Relaxed structures: amorphous SiO2/HfO2 with an oxide layer of 50% Ta and 50% Zr

Each slab has the added oxide between SiO2 below and HfO2 above. Learned potentials melted, quenched and relaxed it. DFT then relaxed only its middle, for up to 12 steps.

A slab (Hf24O114Si24Ta4Zr4), relaxed in r2SCAN:
170
Lattice="10.5 0 0 0 10.5 0 0 0 29" pbc="T T F"
O 7.656 1.917 5.145
O 2.867 2.865 5.11
O 5.545 3.432 5.076
O 0.218 3.483 5.072
O 0.972 0.906 5.208
O 0.403 8.743 5.265
O 8.999 10.304 5.265
O 10.279 6.094 5.382
O 8.203 4.44 5.481
Si 1.363 2.436 5.598
Si 7.058 3.302 5.693
Si 9.795 4.607 5.832
O 2.228 7.192 5.795
Si 0.024 10.211 5.786
Si 7.805 0.562 6.01
Si 4.264 2.882 5.956
Si 0.621 7.326 6.005
O 6.435 10.212 6.006
O 4.045 9.175 6.255
O 4.459 1.349 6.484
Si 3.308 7.849 6.803
Si 5.028 10.358 6.788
O 4.31 6.599 7.093
O 1.403 2.57 7.22
O 4.238 3.925 7.213
O 6.815 3.069 7.264
O 10.083 4.404 7.443
O 0.079 10.281 7.424
O 8.265 0.832 7.555
O 2.075 5.135 7.625
O 0.199 7.421 7.59
Si 3.682 5.298 7.847
Si 1.043 3.939 8.02
O 2.537 8.238 8.192
O 5.268 10.115 8.367
Si 9.358 0.05 8.476
Si 6.876 3.243 8.869
Si 1.127 7.888 8.93
O 8.804 9.105 8.9
O 6.606 4.767 9.308
O 3.957 5.427 9.427
O 8.345 2.955 9.483
O 0.93 3.448 9.499
O 7.285 7.147 9.54
O 5.805 2.305 9.659
O 9.68 0.852 9.832
O 4.559 7.956 9.842
Si 5.248 9.397 9.781
O 1.196 6.545 9.875
O 0.96 9.221 9.971
Si 7.981 8.478 10.124
Si 7.063 5.816 10.435
O 6.725 9.503 10.439
Si 4.293 6.523 10.56
Si 8.918 2.041 10.675
O 4.444 10.423 10.801
O 1.636 1.375 10.986
Si 1.042 2.92 11.005
Si 1.153 10.285 11.255
O 8.28 5.539 11.415
Si 1.572 5.896 11.36
O 5.666 6.102 11.361
O 8.807 8.146 11.425
Zr 5.798 1.587 11.49
O 7.729 1.52 11.629
O 10.032 2.776 11.577
O 1.744 4.26 11.633
O 3.09 6.469 11.634
O 2.378 9.686 12.171
O 0.472 6.477 12.341
Si 3.955 9.819 12.304
O 10.415 10.293 12.297
O 4.665 8.42 12.525
O 5.292 2.997 12.733
Ta 9.095 6.755 12.834
O 4.691 0.466 13.196
O 7.29 6.847 13.553
Hf 5.423 7.009 13.685
Si 9.988 9.871 13.823
O 9.341 5.155 13.95
O 9.621 8.299 13.907
O 2.56 1.968 13.998
O 8.754 0.341 14.298
Zr 4.463 2.283 14.367
O 4.384 5.374 14.467
O 0.68 10.236 14.885
O 5.488 8.361 15.087
O 6.098 1.418 15.336
O 1.428 4.972 15.383
Hf 1.554 1.338 15.536
O 10.35 2.439 15.524
Zr 9.915 4.57 15.642
Zr 8.288 1.43 15.855
Ta 3.205 5.122 15.89
Hf 5.426 10.018 16.027
O 3.424 0.09 16.071
O 3.482 3.169 16.168
O 8.186 3.436 16.416
O 8.892 6.369 16.388
O 3.199 6.887 16.592
O 7.401 10.282 16.79
O 1.752 1.454 17.702
O 4.278 4.971 17.76
O 4.904 9.179 17.813
O 9.416 1.174 17.906
O 9.937 4.844 17.999
O 4.359 1.411 18.113
O 1.994 4.93 18.119
O 9.847 8.435 18.147
Ta 8.689 6.647 18.17
Hf 3.086 10.277 18.162
Hf 3.277 3.167 18.363
Hf 8.242 3.588 18.424
O 2.314 8.36 18.352
Ta 3.141 6.525 18.486
Hf 8.409 9.919 18.502
O 7.341 8.012 18.582
O 6.968 2.193 18.694
O 7.429 5.334 18.714
Hf 0.382 1.42 19.434
Hf 5.672 8.581 19.595
Hf 5.558 1.389 19.699
O 1.641 3.044 19.704
Hf 0.597 4.833 19.658
Hf 0.693 8.441 19.66
O 1.611 10.319 19.654
O 4.447 6.936 19.832
O 6.888 10.229 19.785
O 1.73 6.584 19.908
O 9.577 3.169 20.003
O 9.703 6.609 19.977
O 4.365 3.054 20.055
O 4.291 10.134 20.06
O 9.678 10.174 20.106
O 0.304 1.417 21.732
O 5.553 1.416 21.73
O 0.306 4.918 21.733
O 5.556 4.918 21.733
O 0.305 8.417 21.732
O 5.555 8.417 21.733
O 3.026 1.415 21.927
O 8.277 1.415 21.926
O 3.026 4.913 21.927
O 8.277 4.914 21.928
O 3.027 8.412 21.928
O 8.276 8.414 21.928
Hf 4.14 3.164 22.215
Hf 9.392 3.163 22.216
Hf 4.141 6.664 22.217
Hf 9.391 6.665 22.216
Hf 4.14 10.164 22.215
Hf 9.39 10.164 22.215
Hf 1.555 1.413 23.316
Hf 6.804 1.413 23.316
Hf 1.555 4.912 23.318
Hf 6.805 4.912 23.317
Hf 1.555 8.411 23.317
Hf 6.805 8.412 23.316
O 0.258 3.166 23.69
O 2.701 3.163 23.741
O 5.509 3.166 23.688
O 7.951 3.162 23.74
O 0.258 6.668 23.692
O 2.7 6.66 23.74
O 5.508 6.667 23.691
O 7.949 6.662 23.739
O 0.259 10.166 23.689
O 2.7 10.162 23.738
O 5.508 10.168 23.688
O 7.95 10.162 23.738

A slab (Hf24O114Si24Ta4Zr4), relaxed in r2SCAN:
170
Lattice="10.5 0 0 0 10.5 0 0 0 29" pbc="T T F"
O 1.528 5.65 5.084
O 10.086 7.745 5.183
O 4.692 8.739 5.224
O 2.846 0.21 5.332
O 2.357 2.89 5.285
O 7.409 8.107 5.271
O 0.362 1.265 5.359
O 3.949 4.829 5.708
O 2.122 8.178 5.703
Si 1.901 1.433 5.847
Si 2.369 4.428 5.838
Si 0.961 7.053 5.765
O 8.904 10.155 5.753
Si 8.849 8.543 5.904
Si 3.306 9.261 5.931
O 8.444 2.309 5.984
O 6.804 4.389 5.997
Si 5.981 8.136 6.035
Si 9.491 1.085 6.204
Si 5.364 5.053 6.478
O 5.612 6.641 6.518
Si 8.04 3.655 6.808
O 9.398 4.539 7.06
O 1.598 4.3 7.294
O 0.579 6.617 7.282
O 6.166 9.104 7.343
O 1.927 1.31 7.48
O 8.875 8.168 7.478
O 3.611 9.394 7.53
O 9.86 1.13 7.792
Si 0.256 5.11 7.798
O 5.057 4.369 7.909
O 7.438 3.297 8.285
Si 4.966 9.235 8.421
Si 0.757 1.27 8.596
Si 6.048 3.71 9.005
Si 8.89 7.93 9.076
O 7.496 7.056 9.209
O 0.088 4.905 9.343
O 4.816 7.925 9.339
O 5.066 10.469 9.482
O 0.719 2.491 9.624
O 0.786 10.43 9.556
O 5.242 2.53 9.72
O 9.975 7.088 9.902
O 8.862 9.359 9.87
O 6.457 4.781 10.148
Si 4.886 1.188 10.534
Si 7.165 6.159 10.49
Si 10.057 10.17 10.607
Si 9.964 5.526 10.731
O 4.017 5.961 10.698
Si 4.653 7.432 10.839
O 9.44 1.13 11.034
Si 10.34 2.502 11.009
O 3.387 1.273 11.222
O 2.83 3.789 11.256
O 9.576 3.877 11.251
O 8.44 6.032 11.465
O 6.171 7.073 11.454
O 5.859 1.1 11.819
O 0.644 5.803 11.819
Si 3.776 4.915 11.878
O 3.919 8.386 11.879
O 0.197 9.404 11.91
Si 2.552 2.399 12.05
O 0.966 2.177 12.173
O 5.021 4.238 12.69
O 7.362 9.357 12.74
O 3.031 5.771 13.066
Si 1.39 5.873 13.203
Zr 7.412 7.495 13.331
Si 0.532 8.901 13.395
Hf 6.325 0.284 13.499
O 1.429 7.495 13.509
O 2.966 2.714 13.611
Hf 3.488 8.348 13.817
O 5.473 7.266 14.064
O 8.455 6.015 14.168
O 9.688 8.576 14.194
O 1.73 9.73 14.174
O 4.709 9.849 14.342
O 0.981 4.848 14.351
Ta 4.788 3.527 14.472
O 7.735 1.131 14.707
O 5.224 1.755 14.826
O 0.289 1.457 15.148
O 6.398 4.121 15.113
Zr 1.475 3.101 15.288
O 7.371 8.259 15.31
O 3.618 7.462 15.634
O 3.503 4.177 15.738
Zr 8.199 4.943 15.727
O 9.522 3.403 15.792
O 2.68 1.53 15.997
Ta 8.968 1.521 16.005
Ta 5.609 7.594 16.048
Hf 9.302 8.224 16.2
Hf 1.254 10.476 16.259
Hf 4.446 0.491 16.381
O 9.603 10.257 16.47
O 9.691 6.252 16.579
O 6.744 6.188 16.705
O 0.844 8.429 16.739
O 3.017 9.707 16.824
O 5.498 9.193 16.916
O 1.343 3.666 17.376
Hf 2.681 7.833 17.557
O 8.291 1.849 17.713
Hf 3.284 4.7 17.726
O 4.413 6.527 17.814
O 4.862 1.383 18.013
O 8.31 4.615 18.023
O 8.27 8.234 17.973
O 5.144 4.012 18.056
O 1.766 6.075 18.101
O 1.129 0.749 18.186
Hf 10.394 5.202 18.164
Zr 6.5 5.424 18.611
O 2.52 8.653 19.31
Hf 1.354 2.473 19.414
O 3.08 3.626 19.433
O 10.24 3.74 19.53
Hf 5.092 2.553 19.565
Hf 8.376 2.625 19.602
Ta 8.668 7.897 19.726
O 9.875 6.471 19.762
Hf 1.296 10.025 19.846
O 6.735 3.864 19.919
O 6.938 6.8 20.02
O 9.971 9.188 19.991
O 6.727 1.396 20.119
O 2.755 1.086 20.169
O 10.188 1.336 20.181
O 1.363 2.599 21.758
O 4.864 2.597 21.76
O 8.366 2.6 21.76
O 1.366 7.847 21.758
O 4.865 7.848 21.755
O 8.364 7.85 21.758
O 1.371 0.072 21.956
O 4.867 0.071 21.956
O 8.367 0.073 21.954
O 1.369 5.321 21.954
O 4.867 5.321 21.955
O 8.367 5.322 21.953
Hf 3.12 1.186 22.245
Hf 6.617 1.187 22.245
Hf 10.119 1.186 22.243
Hf 3.118 6.436 22.242
Hf 6.617 6.436 22.241
Hf 10.118 6.436 22.24
Hf 1.367 3.849 23.343
Hf 4.867 3.851 23.345
Hf 8.368 3.851 23.343
Hf 1.368 9.099 23.342
Hf 4.867 9.098 23.342
Hf 8.366 9.1 23.342
O 3.115 2.558 23.715
O 6.617 2.558 23.715
O 10.117 2.554 23.715
O 3.119 7.807 23.712
O 6.615 7.806 23.712
O 10.116 7.804 23.712
O 3.118 4.999 23.772
O 6.618 4.998 23.769
O 10.117 4.995 23.765
O 3.118 10.248 23.774
O 6.617 10.247 23.77
O 10.118 10.244 23.766

A slab (Hf24O114Si24Ta4Zr4), relaxed in r2SCAN:
170
Lattice="10.5 0 0 0 10.5 0 0 0 30" pbc="T T F"
O 2.196 9.582 5.457
O 3.457 1.497 5.596
O 4.907 9.695 5.616
O 2.229 6.995 5.742
O 3.56 4.339 5.839
O 10.252 8.343 5.972
Si 3.481 10.419 6.027
Si 1.383 8.343 6.176
O 7.583 8.795 6.227
Si 3.714 2.834 6.526
Si 2.72 5.62 6.506
O 10.402 2.577 6.737
Si 6.082 9.27 6.692
O 9.355 0.16 6.812
O 1.267 4.969 6.827
Si 9.071 9.065 6.883
O 5.261 2.635 7.046
O 6.335 0.138 7.507
Si 0.986 3.529 7.501
Si 9.438 1.567 7.593
O 2.467 2.821 7.623
O 5.471 8.047 7.556
O 7.912 2.169 7.746
O 3.37 10.364 7.668
O 3.667 6.087 7.752
O 1.453 8.596 7.782
Si 6.341 1.71 7.863
O 9.073 8.654 8.472
Si 4.519 7.212 8.565
Si 2.511 9.425 8.686
O 0.241 3.894 8.874
O 10.253 1.353 8.987
O 9.43 6.233 9.212
O 3.45 8.221 9.276
O 5.889 1.966 9.383
Si 10.44 5.137 9.802
O 5.402 6.605 9.784
Si 9.146 7.708 9.836
O 1.846 10.384 9.791
Si 0.717 0.967 10.237
O 1.322 5.846 10.171
O 7.624 7.868 10.467
Si 6.575 1.951 10.819
O 7.732 0.807 10.859
O 1.354 2.268 10.982
Si 6.207 7.332 10.989
O 10.187 7.766 11.097
O 7.219 3.424 11.181
O 9.702 4.559 11.166
O 10.28 0.223 11.323
O 5.441 1.509 11.84
O 5.296 8.434 11.758
Si 8.909 0.748 11.972
Si 8.597 3.728 12.003
Zr 1.21 6.529 12.015
O 6.475 6.276 12.225
Si 1.796 3.003 12.39
O 1.887 4.595 12.397
O 2.768 7.681 12.405
O 9.059 2.276 12.487
O 3.657 10.162 12.704
O 3.185 2.287 12.838
Si 4.033 8.591 12.774
Si 4.311 1.143 12.893
O 8.588 10.333 13.24
O 8.412 4.645 13.354
O 0.753 2.57 13.579
Ta 7.444 6.177 13.802
O 0.374 6.396 13.982
O 8.277 7.752 14.259
O 4.466 8.103 14.337
O 4.964 1.16 14.362
Zr 9.113 9.551 14.931
Si 0.604 2.27 15.129
O 6.354 5.701 15.189
O 0.428 0.647 15.371
O 0.379 8.69 15.402
O 2.099 2.789 15.726
Ta 0.767 6.78 15.726
O 3.193 9.966 15.843
Zr 3.934 1.482 15.984
O 9.974 2.97 16.008
O 2.09 5.417 16.02
O 8.129 0.534 16.115
O 4.321 3.841 16.074
Ta 4.296 8.409 16.201
Si 2.776 4.088 16.542
O 5.93 9.323 16.517
O 7.368 3.438 16.552
O 2.239 7.864 16.841
Ta 6.096 4.646 16.86
O 9.883 6.423 16.865
O 8.496 8.76 16.92
Zr 1.277 9.981 16.888
Si 7.354 9.925 17.076
O 5.328 1.385 17.215
O 4.778 6.837 17.152
O 2.454 0.999 17.493
Hf 9.008 2.197 17.583
O 2.626 3.812 18.123
O 0.013 0.784 18.206
O 6.958 5.741 18.167
O 7.279 0.239 18.47
O 5.243 3.897 18.5
O 0.394 8.767 18.517
O 10.447 3.276 18.721
Hf 9.158 7.291 18.655
O 3.822 8.925 18.673
Hf 1.696 2.091 18.983
O 7.629 2.811 18.96
Hf 2.15 7.507 19.01
O 7.251 8.121 19.002
Hf 5.8 1.854 19.064
Hf 5.46 7.101 19.192
O 0.626 6.279 19.331
O 3.479 6.129 19.486
O 3.762 1.8 19.584
O 8.817 5.739 19.912
Hf 3.949 4.239 20.104
Hf 7.303 4.418 20.222
Hf 0.044 4.56 20.285
Hf 7.332 9.683 20.324
Hf 0.048 9.972 20.271
Hf 3.727 10.169 20.344
O 5.655 0.387 20.446
O 1.775 0.565 20.352
O 8.909 0.435 20.506
O 5.663 5.645 20.502
O 1.951 3.542 20.635
O 9.187 8.384 20.597
O 2.094 8.547 20.711
O 5.63 3.138 20.812
O 5.42 8.446 20.758
O 9.012 3.44 20.914
O 0.281 4.421 22.408
O 3.78 4.42 22.409
O 7.283 4.422 22.408
O 0.281 9.669 22.39
O 3.778 9.668 22.39
O 7.28 9.669 22.392
O 0.283 1.898 22.599
O 3.785 1.895 22.598
O 7.284 1.898 22.6
O 0.281 7.143 22.591
O 3.783 7.143 22.593
O 7.282 7.143 22.592
Hf 2.034 3.012 22.895
Hf 5.534 3.012 22.895
Hf 9.033 3.013 22.894
Hf 2.032 8.26 22.875
Hf 5.533 8.26 22.874
Hf 9.033 8.259 22.875
Hf 0.283 0.423 23.978
Hf 3.783 0.421 23.978
Hf 7.284 0.423 23.979
Hf 0.282 5.679 23.988
Hf 3.782 5.68 23.988
Hf 7.282 5.68 23.989
O 2.034 9.635 24.343
O 5.531 9.634 24.341
O 9.035 9.632 24.343
O 2.034 1.573 24.414
O 5.535 1.572 24.417
O 9.033 1.572 24.416
O 2.03 4.388 24.363
O 5.532 4.388 24.363
O 9.031 4.388 24.364
O 2.031 6.829 24.408
O 5.532 6.83 24.41
O 9.032 6.829 24.41

A slab (Hf24O114Si24Ta4Zr4), relaxed in r2SCAN:
170
Lattice="10.5 0 0 0 10.5 0 0 0 30" pbc="T T F"
O 2.8 1.732 5.416
O 3.78 4.45 5.509
O 2.109 9.531 5.648
O 5.702 6.305 5.764
O 2.849 6.98 5.841
Si 3.501 2.99 6.198
Si 4.111 5.93 6.16
O 8.087 7.658 6.234
Si 2.239 0.499 6.346
O 0.204 7.961 6.546
Si 1.842 8.138 6.49
O 8.111 5.045 6.637
Si 7.133 6.383 6.636
O 4.866 2.257 6.688
O 0.777 1.049 6.773
O 9.102 10.183 6.751
Si 9.228 8.556 7.004
O 8.94 2.442 7.061
Si 9.775 1.052 7.36
O 2.535 3.349 7.463
O 3.264 0.193 7.628
Si 8.142 3.76 7.662
O 4.159 5.885 7.784
O 6.579 3.515 7.94
O 2.259 8.384 8.059
Si 5.511 2.351 8.162
O 6.653 6.576 8.178
O 4.837 8.443 8.192
Si 3.508 9.333 8.522
Si 5.133 6.892 8.627
O 8.918 8.432 8.594
O 6.283 1.079 8.808
O 9.939 0.973 8.98
Si 2.794 3.078 9.032
O 4.367 2.756 9.231
O 8.663 4.085 9.173
O 1.814 1.925 9.6
O 2.455 4.444 9.867
O 4.93 6.549 10.141
Si 8.459 8.533 10.135
O 3.412 9.64 10.076
Si 6.789 0.784 10.319
Si 0.387 1.548 10.268
O 7.49 9.826 10.348
Si 8.633 3.38 10.614
O 7.74 7.131 10.628
O 7.716 2.054 10.733
O 10.147 2.871 10.875
O 9.73 8.652 11.103
O 5.485 0.825 11.263
Si 2.181 4.993 11.357
O 0.82 5.861 11.468
O 0.743 0.68 11.635
O 8.085 4.548 11.595
Si 3.289 9.19 11.619
Si 4.746 6.686 11.721
Si 7.639 6.078 11.859
O 1.95 8.378 11.887
O 3.422 5.829 12.021
O 4.571 8.261 12.046
O 2.131 3.714 12.344
Zr 0.267 7.544 12.341
O 6.099 6.121 12.418
O 3.388 0.014 12.522
Ta 4.999 0.835 13.119
O 8.606 6.617 13.067
Si 0.786 0.773 13.297
O 6.862 0.5 13.352
O 4.31 2.558 13.517
Si 2.77 3.115 13.679
O 9.803 1.243 13.753
O 1.786 1.876 13.996
O 9.258 8.917 14.195
O 1.112 9.904 14.151
O 0.814 6.877 14.293
O 3.763 7.084 14.594
Zr 8.289 0.444 14.69
O 4.715 10.344 14.763
O 2.834 4.21 14.904
Zr 8.017 7.451 14.872
O 7.535 2.189 15.373
Ta 2.196 6.343 15.437
O 6.337 6.517 15.442
O 7.038 9.25 15.444
Hf 0.233 8.891 15.633
Si 4.853 6.973 15.829
Si 5.564 9.743 15.989
O 9.345 7.283 16.341
O 9.14 4.49 16.41
O 5.699 3.773 16.51
O 1.763 7.8 16.521
O 4.885 8.4 16.61
O 9.592 10.25 16.557
O 3.961 5.923 16.69
Ta 7.538 3.326 16.835
Hf 3.788 3.805 16.889
O 1.558 5.124 16.899
O 2.191 2.38 17.006
O 5.738 0.412 17.063
Hf 0.323 3.288 17.093
O 9.158 2.162 17.312
Zr 9.149 6.087 18.092
O 6.927 2.334 18.427
O 4.215 2.196 18.479
O 7.746 4.661 18.521
Hf 9.42 0.522 18.555
O 0.771 9.975 18.613
O 0.513 1.919 18.723
O 0.194 4.432 18.744
O 3.573 4.611 18.727
Hf 2.396 1.082 18.757
O 8.088 7.468 18.903
O 4.008 10.217 18.87
O 7.463 10.293 18.894
Ta 5.732 0.811 18.982
Hf 1.915 5.79 19.004
O 0.198 6.987 19.161
O 2.555 7.517 19.787
O 5.645 7.638 20.107
O 9.021 2.039 20.181
Hf 7.427 3.504 20.203
Hf 0.697 8.72 20.172
Hf 7.336 8.69 20.206
Hf 4.111 3.421 20.287
Hf 4.066 8.733 20.286
O 2.338 2.24 20.351
Hf 0.207 3.184 20.382
O 5.709 2.108 20.498
O 9.367 9.623 20.526
O 5.729 4.627 20.746
O 2.023 4.797 20.728
O 5.736 10.097 20.698
O 9.19 4.567 20.804
O 2.233 9.94 20.773
O 0.469 3.517 22.382
O 3.97 3.516 22.378
O 7.47 3.515 22.38
O 0.468 8.767 22.378
O 3.97 8.765 22.379
O 7.469 8.766 22.38
O 0.469 0.794 22.576
O 3.97 0.792 22.575
O 7.47 0.793 22.576
O 0.471 6.045 22.573
O 3.97 6.043 22.576
O 7.471 6.042 22.576
Hf 2.219 4.931 22.864
Hf 5.72 4.931 22.864
Hf 9.22 4.93 22.863
Hf 2.219 10.181 22.861
Hf 5.72 10.18 22.863
Hf 9.219 10.181 22.863
Hf 0.47 2.266 23.964
Hf 3.97 2.266 23.962
Hf 7.47 2.268 23.964
Hf 0.47 7.515 23.962
Hf 3.97 7.516 23.963
Hf 7.471 7.515 23.963
O 2.223 3.561 24.336
O 5.716 3.561 24.337
O 9.217 3.562 24.338
O 2.218 8.811 24.334
O 5.719 8.81 24.337
O 9.219 8.811 24.336
O 2.219 1.12 24.387
O 5.72 1.12 24.388
O 9.22 1.122 24.388
O 2.219 6.37 24.388
O 5.721 6.37 24.388
O 9.222 6.37 24.388

A slab (Hf24O114Si24Ta4Zr4), relaxed in r2SCAN:
170
Lattice="10.5 0 0 0 10.5 0 0 0 30" pbc="T T F"
O 2.996 5.014 5.267
O 5.246 6.572 5.607
O 5.366 3.873 5.668
Si 4.455 5.193 5.97
O 0.257 4.085 6.231
O 7.318 8.254 6.202
Si 1.819 4.564 6.334
O 7.016 1.911 6.406
O 10.146 8.079 6.556
Si 5.887 7.631 6.692
O 3.101 0.407 6.788
Si 5.922 2.995 6.928
O 2.465 3.141 6.856
O 4.772 8.794 6.945
O 1.563 6.036 6.998
Si 8.675 8.676 7.04
O 8.685 10.321 7.089
Si 8.118 1.306 7.44
Si 0.922 7.451 7.437
O 2.119 8.527 7.374
Si 3.167 1.871 7.536
Si 3.418 9.474 7.521
O 9.255 2.443 7.551
O 4.248 5.209 7.628
O 4.739 2.2 7.684
Si 10.026 3.853 7.685
O 6.521 4.073 8.019
O 9.201 5.213 8.085
O 6.17 6.789 8.066
Si 5.619 5.339 8.538
O 8.483 7.932 8.466
O 0.644 3.569 8.838
O 7.323 1.287 8.855
O 0.328 7.123 8.93
O 2.486 1.594 8.991
Si 9.276 6.598 8.984
O 3.622 9.763 9.124
Si 2.933 0.401 10.06
O 5.342 5.234 10.101
O 8.374 6.316 10.253
Si 7.797 1.181 10.401
O 9.3 0.504 10.514
Si 0.719 3.662 10.472
O 1.511 10.361 10.701
O 7.924 2.73 10.874
O 2.065 4.457 10.908
O 3.347 6.766 11.092
O 6.68 0.304 11.195
O 4.02 0.794 11.221
O 0.75 2.221 11.16
O 9.934 4.378 11.181
Si 0.237 0.703 11.267
Si 4.858 6.153 11.337
Si 7.641 6.561 11.637
O 6.103 7.111 11.671
Si 8.576 3.799 11.901
Si 2.708 5.493 11.955
Si 5.38 0.67 12.156
O 7.588 5.066 12.253
O 8.551 7.615 12.434
O 4.262 5.17 12.552
O 0.004 0.41 12.838
O 5.876 2.035 12.865
O 1.724 5.686 13.191
O 8.715 3.105 13.333
O 5.122 10.085 13.37
Si 8.831 7.58 14.011
Si 9.79 0.087 14.228
Zr 7.179 2.319 14.368
O 9.682 8.945 14.356
O 8.325 0.665 14.459
O 9.89 6.492 14.483
O 7.443 7.464 14.817
O 4.717 7.789 14.931
O 5.383 3.775 15.05
Ta 1.25 5.994 14.999
O 1.56 7.883 14.96
Ta 4.912 9.678 15.283
Zr 4.834 5.836 15.402
O 0.38 0.222 15.463
O 5.56 1.202 15.461
O 0.28 4.451 15.61
O 2.972 5.515 15.723
O 3.307 10.185 15.931
O 3.121 2.358 15.974
Si 4.74 2.546 15.975
O 8.094 3.083 16.129
Ta 0.339 8.576 16.253
Zr 1.782 1.134 16.755
Ta 9.414 4.085 16.837
Hf 7.442 7.494 16.839
O 9.078 8.648 16.833
O 6.036 9.279 16.903
O 8.589 5.785 16.954
O 5.746 6.228 17.119
O 0.715 6.811 17.118
O 0.323 2.553 17.318
O 5.245 2.856 17.441
O 1.222 9.582 17.565
O 1.863 1.122 18.876
O 9.65 4.345 18.872
O 7.239 7.772 18.867
O 4.51 0.776 19.049
O 7.023 1.002 18.989
O 6.976 4.45 19.088
O 1.633 4.462 19.139
Hf 0.459 6.15 19.133
O 4.647 7.99 19.128
Hf 5.872 9.759 19.053
O 4.435 4.574 19.207
O 9.789 0.963 19.256
Zr 5.793 2.71 19.295
Hf 5.774 6.129 19.337
O 10.073 8.04 19.281
Hf 0.56 2.718 19.423
Hf 0.462 9.863 19.473
O 2.038 6.622 20.252
Hf 8.294 0.947 20.614
Hf 3.247 0.975 20.573
Hf 8.331 4.436 20.617
Hf 3.091 4.508 20.587
Hf 8.445 7.921 20.593
O 2.077 9.648 20.586
O 7.256 9.612 20.614
Hf 3.413 8.043 20.679
O 2.039 2.673 20.849
O 7.266 2.695 20.889
O 9.805 6.082 20.924
O 7.232 6.236 20.86
O 4.521 2.68 21.006
O 9.79 2.823 21.054
O 4.494 6.243 21.103
O 9.733 9.728 21.134
O 4.587 9.766 21.094
O 3.373 0.982 22.741
O 8.623 0.982 22.73
O 3.374 4.461 22.739
O 8.624 4.46 22.731
O 3.386 7.971 22.736
O 8.637 7.971 22.726
O 0.654 0.973 22.936
O 5.901 0.973 22.936
O 0.654 4.466 22.937
O 5.903 4.466 22.935
O 0.664 7.969 22.927
O 5.912 7.97 22.924
Hf 4.785 2.72 23.227
Hf 10.037 2.719 23.22
Hf 4.798 6.219 23.218
Hf 10.05 6.217 23.213
Hf 4.797 9.72 23.22
Hf 10.05 9.72 23.212
Hf 2.127 0.971 24.327
Hf 7.38 0.972 24.319
Hf 2.129 4.466 24.326
Hf 7.38 4.466 24.319
Hf 2.135 7.968 24.32
Hf 7.387 7.969 24.312
O 0.98 2.719 24.75
O 3.423 2.722 24.708
O 6.232 2.721 24.748
O 8.674 2.721 24.699
O 0.99 6.222 24.744
O 3.432 6.218 24.69
O 6.242 6.224 24.74
O 8.682 6.218 24.682
O 0.99 9.716 24.743
O 3.431 9.722 24.692
O 6.243 9.717 24.742
O 8.682 9.722 24.681
